Relaxed point defects in AlSbO4 (P-421m)

Each is one defect in a periodic cell, named by the atoms that it adds and removes. Nearby atoms may have rearranged, and its site needn't be the most stable one. Unless it was free, the lattice is the bulk crystal's, which may come from another functional.

O in place of one Al atom (Al23O97Sb24, charge +1, atomic moments summing to 1.7 μB), loosely relaxed in r2SCAN:
144
Lattice="9.0327 0 0 0 9.0327 0 0 0 18.0541" pbc="T T T"
O 0.026 2.948 0.525
O 7.582 0.915 0.58
O 1.298 3.637 0.56
O 3.174 0.905 0.657
O 5.875 3.615 0.656
O 3.104 5.375 0.658
O 7.657 5.45 0.68
O 1.359 8.087 0.662
O 5.84 8.101 0.676
Al 4.501 2.26 0.772
Al 0 6.788 0.766
Al 4.465 6.805 0.78
Sb 2.216 0.027 2.087
Sb 6.713 4.567 2.118
Sb 6.748 9.021 2.107
O 3.611 3.126 2.248
Sb 2.255 4.547 2.167
O 8.171 7.658 2.249
O 5.381 1.418 2.254
O 0.823 5.878 2.262
O 5.307 5.924 2.257
O 3.611 7.637 2.261
O 0.892 1.35 2.403
O 8.047 3.207 2.494
O 3.208 0.893 3.744
O 7.661 0.902 3.725
Al 0.007 2.22 3.659
Al 4.499 2.253 3.676
O 1.34 3.607 3.732
O 5.791 3.638 3.744
O 7.624 5.504 3.745
Al 4.483 6.804 3.682
Al 9.012 6.788 3.679
O 5.841 8.118 3.733
O 3.154 5.44 3.752
O 1.352 8.067 3.75
Sb 2.246 0.001 5.158
Sb 6.761 0.002 5.184
Sb 2.238 4.51 5.196
Sb 6.762 4.519 5.175
O 0.857 1.391 5.287
O 5.382 1.401 5.268
O 3.629 3.122 5.273
O 8.153 3.131 5.28
O 0.841 5.891 5.275
O 5.366 5.912 5.275
O 3.645 7.642 5.273
O 8.158 7.651 5.272
Al 4.508 2.256 6.622
Al 9.018 2.257 6.625
Al 4.508 6.774 6.623
Al 9.023 6.777 6.623
O 3.167 0.905 6.782
O 7.677 0.911 6.788
O 1.339 3.601 6.797
O 5.852 3.606 6.788
O 3.158 5.424 6.789
O 7.673 5.432 6.789
O 1.346 8.114 6.782
O 5.856 8.12 6.787
O 0.855 1.391 8.233
O 5.374 1.395 8.233
O 3.655 3.113 8.236
O 8.171 3.112 8.237
O 0.856 5.909 8.236
O 5.371 5.909 8.234
O 3.657 7.628 8.232
O 8.174 7.632 8.234
Sb 2.255 4.511 8.267
Sb 6.772 4.511 8.259
Sb 2.257 9.028 8.252
Sb 6.774 9.03 8.257
O 3.119 0.851 9.823
O 7.634 0.852 9.827
Sb 0.004 2.249 9.795
Sb 4.518 2.251 9.797
O 1.403 3.648 9.83
O 5.92 3.65 9.828
O 3.119 5.369 9.828
O 7.634 5.371 9.827
Sb 0.003 6.769 9.797
Sb 4.519 6.769 9.793
O 1.405 8.166 9.824
O 5.92 8.167 9.824
O 0.914 1.339 11.27
O 5.436 1.342 11.271
O 3.618 3.164 11.276
O 8.128 3.165 11.271
O 0.912 5.853 11.27
O 5.437 5.851 11.267
O 3.619 7.675 11.272
O 8.127 7.679 11.274
Al 2.266 4.51 11.422
Al 6.784 4.509 11.436
Al 2.268 9.024 11.423
Al 6.781 9.026 11.428
O 3.143 0.855 12.778
O 7.646 0.865 12.786
O 1.406 3.639 12.78
O 5.931 3.638 12.801
O 3.134 5.373 12.779
O 7.65 5.37 12.798
O 1.411 8.147 12.776
O 5.922 8.157 12.784
Sb 4.532 2.249 12.877
Sb 0.003 2.257 12.865
Sb 0.007 6.768 12.873
Sb 4.542 6.753 12.867
O 0.944 1.307 14.269
O 5.456 1.349 14.321
O 3.631 3.176 14.32
Al 2.266 4.506 14.341
O 0.904 5.83 14.31
O 5.444 5.841 14.326
O 3.626 7.682 14.295
O 8.127 7.69 14.319
Al 6.786 0.005 14.367
O 8.159 3.151 14.354
Al 6.802 4.497 14.4
Al 2.288 9.009 14.355
O 3.13 5.39 15.734
O 1.437 8.116 15.739
O 3.174 0.832 15.755
O 7.634 0.885 15.789
O 1.427 3.629 15.754
O 5.969 3.632 15.837
O 7.628 5.383 15.812
O 5.915 8.165 15.761
Sb 0.109 2.153 15.92
Sb 4.53 2.253 15.948
Sb 0.012 6.774 15.938
Sb 4.511 6.791 15.919
O 0.991 1.204 17.243
Al 2.304 4.571 17.174
Al 6.749 8.977 17.245
Al 6.684 4.637 17.306
Al 2.293 8.981 17.262
O 5.435 1.329 17.396
O 3.603 3.184 17.361
O 8.332 3.326 17.402
O 0.912 5.847 17.356
O 5.368 5.885 17.385
O 3.595 7.666 17.364
O 8.118 7.683 17.37

O in place of one Al atom (Al23O97Sb24, charge +3), loosely relaxed in r2SCAN:
144
Lattice="9.0327 0 0 0 9.0327 0 0 0 18.0541" pbc="T T T"
O 8.823 2.635 0.522
O 7.631 0.881 0.621
O 1.394 3.633 0.629
O 5.874 3.621 0.635
O 7.668 5.419 0.638
O 3.159 0.918 0.654
O 3.143 5.417 0.667
O 1.346 8.118 0.655
O 5.849 8.118 0.669
Al 4.505 2.268 0.78
Al 4.465 6.816 0.786
Al 9.027 6.78 0.779
Sb 2.232 0.021 2.12
Sb 6.778 0.012 2.117
Sb 2.25 4.52 2.145
Sb 6.715 4.574 2.112
O 5.374 1.409 2.241
O 3.654 3.132 2.246
O 0.843 5.904 2.244
O 5.333 5.945 2.239
O 8.161 7.63 2.243
O 3.625 7.654 2.242
O 8.108 3.197 2.336
O 0.899 1.357 2.383
O 3.214 0.889 3.725
O 7.677 0.923 3.709
Al 0.03 2.223 3.673
Al 4.51 2.255 3.681
O 1.337 3.609 3.717
O 5.844 3.62 3.704
O 3.164 5.439 3.72
O 7.662 5.452 3.706
Al 4.493 6.8 3.691
Al 9.031 6.779 3.681
O 1.366 8.073 3.727
O 5.855 8.127 3.705
Sb 6.771 0.002 5.173
O 5.392 1.407 5.246
O 3.651 3.126 5.244
O 8.167 3.123 5.24
Sb 2.255 4.518 5.183
Sb 6.775 4.515 5.176
O 0.848 5.896 5.249
O 5.381 5.909 5.242
O 3.657 7.636 5.249
O 8.164 7.64 5.243
Sb 2.257 9.031 5.169
O 0.864 1.391 5.262
Al 4.516 2.258 6.618
Al 9.03 2.258 6.616
Al 4.521 6.771 6.618
Al 9.03 6.775 6.618
O 3.174 0.904 6.767
O 7.683 0.908 6.769
O 1.349 3.605 6.774
O 5.866 3.608 6.772
O 3.168 5.425 6.774
O 7.681 5.425 6.772
O 1.353 8.115 6.769
O 5.866 8.122 6.77
O 0.863 1.393 8.218
O 5.379 1.398 8.226
O 3.659 3.115 8.227
O 8.175 3.115 8.22
O 0.859 5.911 8.228
O 5.378 5.912 8.225
O 3.661 7.63 8.225
O 8.175 7.631 8.226
Sb 2.26 4.514 8.26
Sb 6.777 4.514 8.261
Sb 2.263 9.028 8.252
Sb 6.777 9.031 8.257
O 3.122 0.852 9.828
O 7.637 0.855 9.829
Sb 0.006 2.251 9.776
Sb 4.52 2.255 9.79
O 1.402 3.653 9.83
O 5.917 3.655 9.832
O 3.121 5.371 9.833
O 7.635 5.374 9.832
Sb 0.003 6.772 9.791
Sb 4.52 6.772 9.787
O 1.406 8.168 9.828
O 5.921 8.17 9.831
O 0.912 1.346 11.274
O 5.432 1.351 11.285
O 3.615 3.168 11.286
O 8.123 3.168 11.267
O 0.907 5.859 11.285
O 5.435 5.856 11.28
O 3.619 7.672 11.286
O 8.123 7.678 11.287
Al 2.261 4.516 11.427
Al 6.778 4.514 11.435
Al 2.268 9.024 11.42
Al 6.775 9.03 11.427
O 3.14 0.852 12.794
O 7.641 0.864 12.804
Sb 9.025 2.266 12.838
O 1.395 3.649 12.804
O 5.925 3.647 12.822
O 3.127 5.375 12.807
O 7.644 5.368 12.822
O 1.407 8.151 12.794
O 5.916 8.163 12.808
Sb 4.52 2.257 12.874
Sb 0.001 6.772 12.874
Sb 4.538 6.753 12.867
O 0.948 1.309 14.255
O 5.443 1.357 14.338
O 3.608 3.177 14.342
O 0.9 5.848 14.338
O 3.612 7.681 14.312
O 8.115 7.685 14.342
Al 2.285 9.007 14.336
Al 6.768 0.001 14.36
O 8.15 3.142 14.359
Al 2.257 4.521 14.355
Al 6.789 4.502 14.391
O 5.435 5.856 14.356
O 3.145 0.842 15.774
O 7.635 0.888 15.813
Sb 0.114 2.138 15.848
O 1.373 3.649 15.81
O 7.642 5.342 15.847
O 3.112 5.386 15.785
O 1.414 8.148 15.773
O 5.908 8.18 15.794
Sb 4.522 2.259 15.936
O 5.956 3.642 15.851
Sb 4.485 6.808 15.915
Sb 9.031 6.768 15.936
Al 2.279 4.547 17.247
O 0.988 1.258 17.264
Al 6.615 4.677 17.288
Al 2.287 9.002 17.263
Al 6.753 9.012 17.269
O 5.421 1.344 17.391
O 3.606 3.184 17.374
O 0.906 5.862 17.383
O 5.35 5.928 17.394
O 3.586 7.693 17.382
O 8.109 7.682 17.379
O 8.224 3.143 17.566

O in place of one Al atom (Al23O97Sb24, charge -1), loosely relaxed in r2SCAN:
144
Lattice="9.0327 0 0 0 9.0327 0 0 0 18.0541" pbc="T T T"
O 3.167 0.904 0.672
O 7.666 0.89 0.666
Al 9.019 2.247 0.71
O 1.341 3.605 0.678
O 5.846 3.6 0.673
O 3.164 5.423 0.696
O 7.68 5.423 0.669
O 1.339 8.109 0.675
O 5.836 8.097 0.666
Al 4.506 2.252 0.784
Al 4.498 6.758 0.776
Al 9.025 6.767 0.784
Sb 2.245 4.508 2.124
Sb 6.762 4.516 2.087
Sb 2.256 9.024 2.091
Sb 6.743 9.002 2.091
O 0.862 1.381 2.181
O 8.15 3.117 2.184
O 5.348 1.379 2.273
O 3.651 3.12 2.287
O 0.863 5.919 2.29
O 5.372 5.904 2.286
O 3.639 7.632 2.288
O 8.148 7.603 2.27
Al 8.996 2.22 3.478
O 3.125 0.935 3.748
O 7.653 0.86 3.65
Al 4.512 2.251 3.684
O 1.318 3.592 3.741
O 5.887 3.584 3.744
O 7.705 5.384 3.746
Al 4.507 6.772 3.68
Al 9.018 6.771 3.685
O 5.845 8.107 3.746
O 3.163 5.423 3.757
O 1.31 8.163 3.756
O 0.656 1.33 5.034
O 8.017 2.884 5.024
Sb 6.782 0.007 5.189
Sb 2.254 4.508 5.22
Sb 6.729 4.555 5.194
O 8.152 7.602 5.25
Sb 2.291 9.004 5.198
O 5.351 1.38 5.251
O 3.672 3.129 5.257
O 0.87 5.918 5.269
O 5.372 5.926 5.255
O 3.658 7.641 5.256
O 0.15 2.491 5.851
Al 4.523 2.263 6.629
Al 0.003 6.779 6.629
Al 4.526 6.796 6.637
O 7.622 0.831 6.758
O 3.125 0.94 6.769
O 5.883 3.61 6.774
O 7.711 5.378 6.764
O 3.239 5.502 6.8
O 5.826 8.084 6.794
O 1.346 8.151 6.773
O 1.517 3.713 6.856
Sb 6.789 0.011 8.24
O 5.359 1.395 8.238
O 8.172 7.609 8.237
Sb 2.244 0.023 8.3
O 3.717 3.147 8.262
Sb 6.795 4.502 8.297
Sb 2.325 4.577 8.296
O 5.402 5.914 8.258
O 0.886 5.957 8.254
O 3.657 7.661 8.255
O 0.907 1.354 8.357
O 8.134 3.17 8.356
O 7.632 0.856 9.839
Sb 0.018 2.277 9.77
Sb 4.531 2.261 9.816
Sb 0.007 6.781 9.813
Sb 4.544 6.802 9.814
O 5.932 8.188 9.833
O 3.162 0.843 9.866
O 1.439 3.692 9.858
O 5.895 3.686 9.876
O 3.151 5.411 9.872
O 7.618 5.419 9.866
O 1.432 8.143 9.873
O 0.919 1.358 11.291
O 5.442 1.356 11.299
O 3.612 3.166 11.301
O 8.136 3.176 11.292
O 0.91 5.865 11.301
O 5.439 5.881 11.301
O 3.627 7.697 11.302
O 8.135 7.697 11.296
Al 2.263 0.01 11.448
Al 6.794 0.015 11.432
Al 2.257 4.512 11.449
Al 6.786 4.518 11.447
O 3.131 0.867 12.81
O 7.646 0.867 12.803
O 1.402 3.656 12.814
O 5.913 3.658 12.808
O 3.13 5.385 12.804
O 7.643 5.387 12.808
O 1.402 8.168 12.807
O 5.92 8.174 12.799
Sb 0.007 2.261 12.866
Sb 4.522 2.262 12.895
Sb 0.005 6.778 12.895
Sb 4.524 6.78 12.896
O 0.917 1.345 14.319
O 5.433 1.344 14.333
O 3.604 3.174 14.335
O 8.121 3.172 14.317
O 0.918 5.861 14.335
O 5.434 5.86 14.334
O 3.603 7.691 14.333
O 8.12 7.689 14.333
Al 2.259 0 14.39
Al 2.26 4.516 14.394
Al 6.777 4.515 14.389
Al 6.775 9.032 14.385
O 3.12 0.86 15.788
O 7.636 0.86 15.78
O 1.394 3.653 15.788
O 5.909 3.651 15.785
O 3.119 5.377 15.793
O 7.636 5.376 15.787
O 1.393 8.167 15.786
O 5.909 8.167 15.787
Sb 9.031 2.256 15.931
Sb 4.513 2.256 15.963
Sb 4.514 6.771 15.959
Sb 9.032 6.771 15.962
Al 2.254 4.513 17.291
Al 6.768 4.511 17.271
Al 2.253 9.026 17.272
Al 6.77 9.029 17.274
O 0.907 1.339 17.359
O 5.423 1.341 17.384
O 3.597 3.166 17.388
O 8.112 3.163 17.359
O 0.909 5.858 17.389
O 5.419 5.851 17.384
O 3.592 7.676 17.385
O 8.114 7.681 17.384

O in place of one Al atom (Al23O97Sb24, charge +2, atomic moments summing to 0.9 μB), loosely relaxed in r2SCAN:
144
Lattice="9.0327 0 0 0 9.0327 0 0 0 18.0541" pbc="T T T"
O 0.01 2.987 0.539
O 3.161 0.909 0.641
O 7.589 0.902 0.583
O 1.291 3.633 0.564
O 1.348 8.107 0.642
O 5.879 3.617 0.656
O 3.106 5.375 0.656
O 7.657 5.449 0.68
O 5.829 8.095 0.681
Al 4.508 2.283 0.771
Al 4.462 6.79 0.78
Al 9.017 6.78 0.767
Sb 2.207 0.033 2.105
Sb 6.71 4.57 2.122
Sb 6.719 9.005 2.131
O 5.367 1.412 2.241
O 3.606 3.119 2.241
Sb 2.251 4.547 2.164
O 3.596 7.644 2.247
O 8.169 7.668 2.24
O 0.822 5.893 2.251
O 5.299 5.927 2.258
O 0.885 1.364 2.385
O 8.029 3.187 2.476
O 3.206 0.888 3.738
O 7.653 0.9 3.714
Al 0.01 2.212 3.671
Al 4.496 2.253 3.683
O 1.334 3.612 3.724
O 5.798 3.636 3.733
O 3.145 5.44 3.744
O 7.621 5.503 3.736
Al 4.47 6.8 3.689
Al 9.008 6.791 3.685
O 1.352 8.07 3.741
O 5.827 8.113 3.728
Sb 6.759 0.001 5.176
Sb 2.238 4.514 5.201
Sb 6.763 4.517 5.179
Sb 2.246 9.03 5.168
O 0.852 1.392 5.271
O 5.379 1.402 5.261
O 3.629 3.121 5.262
O 8.155 3.126 5.27
O 0.838 5.894 5.264
O 5.363 5.905 5.264
O 3.642 7.635 5.264
O 8.158 7.652 5.265
Al 4.506 2.258 6.623
Al 9.018 2.256 6.626
Al 4.511 6.771 6.623
Al 9.023 6.776 6.625
O 3.164 0.905 6.775
O 7.675 0.907 6.779
O 1.339 3.599 6.791
O 5.855 3.604 6.784
O 3.158 5.424 6.786
O 7.676 5.429 6.784
O 1.346 8.115 6.778
O 5.859 8.122 6.779
O 0.857 1.39 8.229
O 5.375 1.393 8.23
O 3.655 3.112 8.233
O 8.172 3.111 8.233
O 0.857 5.908 8.233
O 5.373 5.909 8.23
O 3.658 7.628 8.229
O 8.175 7.631 8.232
Sb 2.257 4.511 8.267
Sb 6.773 4.511 8.259
Sb 2.259 9.026 8.254
Sb 6.773 9.027 8.262
O 3.121 0.851 9.824
O 7.636 0.851 9.827
Sb 0.005 2.249 9.791
Sb 4.521 2.252 9.795
O 1.404 3.647 9.83
O 5.922 3.649 9.828
O 3.122 5.369 9.829
O 7.636 5.37 9.826
Sb 0.003 6.768 9.796
Sb 4.521 6.768 9.791
O 1.405 8.166 9.824
O 5.921 8.165 9.827
O 0.916 1.34 11.275
O 5.438 1.342 11.274
O 3.62 3.163 11.28
O 8.132 3.163 11.276
O 0.914 5.853 11.274
O 5.439 5.851 11.269
O 3.619 7.675 11.275
O 8.129 7.679 11.279
Al 2.269 4.51 11.422
Al 6.786 4.509 11.434
Al 2.271 9.024 11.422
Al 6.782 9.026 11.427
O 3.146 0.854 12.785
O 7.648 0.863 12.795
O 1.409 3.64 12.789
O 5.936 3.639 12.808
O 3.134 5.372 12.788
O 7.652 5.37 12.805
O 1.413 8.151 12.786
O 5.924 8.159 12.793
Sb 4.537 2.249 12.874
Sb 0.007 2.257 12.865
Sb 0.012 6.767 12.871
Sb 4.542 6.754 12.859
O 0.947 1.311 14.281
O 5.462 1.353 14.33
O 3.633 3.173 14.329
Al 2.269 4.507 14.338
O 0.904 5.835 14.323
O 5.446 5.841 14.329
O 3.628 7.677 14.303
O 8.13 7.693 14.325
Al 2.294 9.012 14.345
Al 6.789 0.004 14.361
O 8.161 3.151 14.363
Al 6.803 4.499 14.392
O 3.133 5.388 15.739
O 3.187 0.825 15.764
O 7.643 0.878 15.817
O 1.428 3.627 15.774
O 5.977 3.632 15.842
O 7.629 5.384 15.818
O 1.439 8.126 15.752
O 5.919 8.166 15.767
Sb 0.099 2.163 15.911
Sb 4.541 2.258 15.943
Sb 0.004 6.779 15.932
Sb 4.52 6.78 15.91
O 1.022 1.201 17.248
Al 2.307 4.578 17.179
Al 2.322 8.963 17.24
Al 6.726 8.963 17.249
Al 6.688 4.635 17.305
O 5.441 1.333 17.409
O 3.604 3.181 17.367
O 8.34 3.331 17.41
O 0.912 5.86 17.364
O 5.368 5.882 17.384
O 3.599 7.656 17.368
O 8.116 7.693 17.379

O in place of one Al atom (Al23O97Sb24, charge -2, atomic moments summing to 0.9 μB), loosely relaxed in r2SCAN:
144
Lattice="9.0327 0 0 0 9.0327 0 0 0 18.0541" pbc="T T T"
O 3.191 0.893 0.655
O 7.692 0.901 0.666
O 1.354 3.597 0.666
O 5.87 3.596 0.663
O 3.177 5.416 0.674
O 7.693 5.418 0.662
O 1.363 8.097 0.655
O 5.871 8.11 0.67
Al 0.006 2.248 0.765
Al 4.523 2.249 0.778
Al 0.008 6.766 0.778
Al 4.534 6.753 0.776
Sb 2.26 4.506 2.108
Sb 6.79 4.5 2.091
Sb 2.282 9.007 2.084
Sb 6.78 9.025 2.105
O 0.89 1.367 2.197
O 3.673 7.617 2.237
O 5.4 1.405 2.255
O 3.654 3.109 2.256
O 8.189 3.099 2.266
O 0.849 5.886 2.256
O 5.388 5.904 2.269
O 8.177 7.63 2.255
Al 0.096 2.156 3.627
O 3.229 0.871 3.678
O 7.689 0.895 3.706
Al 4.518 2.243 3.661
O 1.353 3.602 3.718
O 5.826 3.633 3.709
O 3.163 5.428 3.738
O 7.66 5.457 3.716
Al 0.013 6.771 3.662
Al 4.489 6.802 3.659
O 1.387 8.057 3.677
O 5.862 8.125 3.739
O 8.057 3.173 5.002
Sb 2.216 0.04 5.142
O 0.896 1.353 5.063
Sb 6.803 0.006 5.197
O 3.688 3.124 5.236
Sb 2.257 4.49 5.201
Sb 6.652 4.632 5.153
O 5.305 5.984 5.245
O 8.17 7.608 5.237
O 3.612 7.681 5.246
O 5.395 1.401 5.252
O 0.855 5.891 5.258
O 8.416 2.94 6.298
Al 4.514 2.249 6.614
Al 0.008 6.778 6.615
Al 4.454 6.843 6.629
O 7.656 0.809 6.778
O 3.178 0.909 6.784
O 1.475 3.626 6.785
O 5.844 3.644 6.763
O 3.2 5.481 6.796
O 7.637 5.455 6.76
O 1.352 8.111 6.785
O 5.819 8.094 6.795
Sb 6.789 0.003 8.25
O 5.388 1.413 8.248
O 0.842 5.899 8.247
O 5.378 5.912 8.248
O 8.17 7.608 8.248
Sb 2.231 0.029 8.259
O 3.69 3.125 8.252
Sb 2.265 4.511 8.252
Sb 6.785 4.508 8.276
O 3.644 7.652 8.254
O 0.892 1.363 8.363
O 8.091 3.179 8.5
Sb 0.021 2.24 9.808
Sb 4.523 2.258 9.807
O 3.12 5.383 9.837
Sb 0.002 6.771 9.805
Sb 4.523 6.774 9.797
O 5.915 8.173 9.834
O 3.157 0.832 9.859
O 7.636 0.823 9.868
O 1.435 3.659 9.866
O 5.856 3.706 9.873
O 7.589 5.434 9.87
O 1.429 8.132 9.858
O 0.923 1.337 11.323
O 5.442 1.353 11.295
O 3.606 3.153 11.304
O 8.136 3.157 11.323
O 0.906 5.85 11.294
O 5.424 5.87 11.3
O 3.616 7.677 11.293
O 8.139 7.685 11.303
Al 6.79 0 11.432
Al 2.259 4.503 11.434
Al 6.781 4.51 11.435
Al 2.269 9.023 11.436
O 3.139 0.849 12.807
O 7.645 0.855 12.813
O 1.404 3.647 12.814
O 5.913 3.65 12.807
O 3.126 5.376 12.799
O 7.641 5.378 12.807
O 1.41 8.152 12.806
O 5.917 8.165 12.799
Sb 0.004 2.254 12.894
Sb 4.525 2.251 12.89
Sb 0.008 6.766 12.889
Sb 4.522 6.769 12.886
O 0.924 1.334 14.331
O 5.441 1.337 14.331
O 3.609 3.164 14.33
O 8.125 3.166 14.337
O 0.92 5.85 14.33
O 5.437 5.854 14.327
O 3.611 7.68 14.33
O 8.128 7.681 14.33
Al 2.265 4.506 14.388
Al 6.781 4.51 14.388
Al 2.267 9.023 14.387
Al 6.784 9.025 14.387
O 3.132 0.852 15.781
O 7.647 0.853 15.783
O 1.404 3.643 15.784
O 5.917 3.647 15.782
O 3.13 5.369 15.783
O 7.643 5.373 15.782
O 1.405 8.158 15.781
O 5.921 8.16 15.783
Sb 0.01 2.248 15.959
Sb 4.524 2.249 15.962
Sb 0.008 6.766 15.962
Sb 4.526 6.764 15.959
Al 2.266 4.505 17.286
Al 6.783 4.506 17.277
Al 2.27 9.019 17.277
Al 6.784 9.024 17.285
O 0.924 1.332 17.372
O 5.442 1.337 17.376
O 3.611 3.163 17.379
O 8.126 3.162 17.375
O 0.92 5.847 17.376
O 5.44 5.848 17.377
O 3.614 7.674 17.376
O 8.127 7.678 17.379

O in place of one Sb atom (Al24O97Sb23, charge +1, atomic moments summing to 1.7 μB), loosely relaxed in r2SCAN:
144
Lattice="9.0327 0 0 0 9.0327 0 0 0 18.0541" pbc="T T T"
O 3.129 0.927 0.624
O 5.939 3.573 0.625
O 7.701 5.388 0.626
O 1.314 8.198 0.624
O 7.695 0.921 0.682
O 1.344 3.603 0.707
O 3.171 5.43 0.69
O 5.859 8.118 0.668
Al 4.531 2.254 0.769
Al 4.517 6.776 0.776
Al 9.028 6.79 0.768
Al 9.028 2.256 0.934
Sb 2.264 0.002 2.095
Sb 6.778 0.004 2.104
Sb 2.262 4.521 2.136
Sb 6.775 4.523 2.098
O 5.371 1.391 2.249
O 5.38 5.91 2.247
O 3.651 7.639 2.247
O 8.166 7.631 2.249
O 0.868 1.394 2.31
O 3.669 3.128 2.251
O 8.167 3.128 2.31
O 0.87 5.929 2.251
O 3.172 0.914 3.713
O 7.686 0.913 3.729
Al -0.001 2.259 3.734
Al 4.518 2.259 3.668
O 1.346 3.605 3.737
O 5.863 3.604 3.712
O 3.177 5.436 3.727
O 7.689 5.433 3.713
Al 0.002 6.778 3.668
Al 4.52 6.779 3.671
O 1.346 8.124 3.713
O 5.862 8.121 3.715
Sb 2.259 0.001 5.171
O 5.379 1.393 5.246
Sb 2.263 4.522 5.181
Sb 6.774 4.518 5.166
O 5.381 5.913 5.246
O 3.654 7.64 5.246
O 8.167 7.638 5.246
Sb 6.77 9.029 5.178
O 0.863 1.396 5.271
O 3.654 3.125 5.25
O 8.17 3.122 5.272
O 0.866 5.913 5.25
Al 4.517 2.258 6.616
Al 4.516 6.775 6.618
Al 9.031 6.775 6.616
Al 9.032 2.257 6.655
O 3.165 0.911 6.765
O 7.683 0.909 6.771
O 1.349 3.608 6.773
O 5.867 3.606 6.763
O 3.165 5.424 6.772
O 7.684 5.423 6.764
O 1.346 8.125 6.764
O 5.864 8.123 6.768
O 0.85 1.405 8.243
O 5.374 1.4 8.212
O 3.655 3.115 8.21
O 8.179 3.109 8.243
O 0.855 5.914 8.211
O 5.376 5.911 8.206
O 3.653 7.634 8.207
O 8.174 7.632 8.212
Sb 2.25 0.007 8.252
Sb 6.775 0.001 8.255
Sb 2.254 4.512 8.262
Sb 6.78 4.508 8.255
O 3.122 0.854 9.807
O 7.627 0.853 9.816
Sb 4.514 2.259 9.786
O 1.399 3.657 9.82
O 5.907 3.658 9.806
O 3.115 5.373 9.809
O 7.629 5.381 9.807
Sb -0.001 6.772 9.788
Sb 4.514 6.771 9.776
O 1.4 8.166 9.805
O 5.91 8.169 9.805
Sb 9.029 2.255 9.862
O 0.908 1.34 11.301
O 5.439 1.349 11.252
O 3.593 3.155 11.258
O 8.114 3.167 11.301
O 0.898 5.851 11.257
O 5.419 5.858 11.252
O 3.6 7.678 11.251
O 8.123 7.699 11.252
Al 2.242 0.016 11.432
Al 6.783 0.01 11.425
Al 2.233 4.491 11.421
Al 6.791 4.501 11.432
O 3.191 0.824 12.769
O 7.608 0.834 12.81
O 1.401 3.659 12.803
O 5.86 3.674 12.765
O 3.116 5.374 12.767
O 7.598 5.449 12.769
O 1.415 8.118 12.766
O 5.893 8.152 12.776
Sb 4.527 2.249 12.86
Sb 4.503 6.761 12.85
Sb 9.023 6.785 12.857
Sb 9.017 2.243 13.063
O 1.004 1.277 14.272
O 5.437 1.347 14.339
O 3.61 3.165 14.316
O 8.052 3.263 14.271
Al 2.254 4.513 14.285
O 5.406 5.832 14.31
O 0.906 5.869 14.316
O 3.574 7.664 14.31
O 8.123 7.694 14.338
Al 6.727 8.985 14.321
Al 2.236 0.021 14.361
Al 6.794 4.495 14.361
O 3.141 0.839 15.813
O 7.555 0.782 15.782
O 5.899 3.669 15.816
O 1.536 3.792 15.826
O 3.096 5.354 15.78
O 7.614 5.4 15.812
O 5.864 8.122 15.768
O 1.411 8.157 15.816
Sb 4.505 2.267 15.932
Sb 0.008 6.764 15.933
Sb 4.495 6.752 15.905
O 0.128 2.394 16.545
Al 6.685 4.61 17.234
Al 2.354 8.941 17.234
Al 2.284 4.543 17.338
Al 6.727 8.986 17.276
O 5.438 1.342 17.359
O 0.813 1.543 17.37
O 8.311 3.078 17.375
O 3.621 3.18 17.404
O 0.921 5.879 17.404
O 5.386 5.87 17.385
O 3.612 7.643 17.384
O 8.116 7.696 17.36
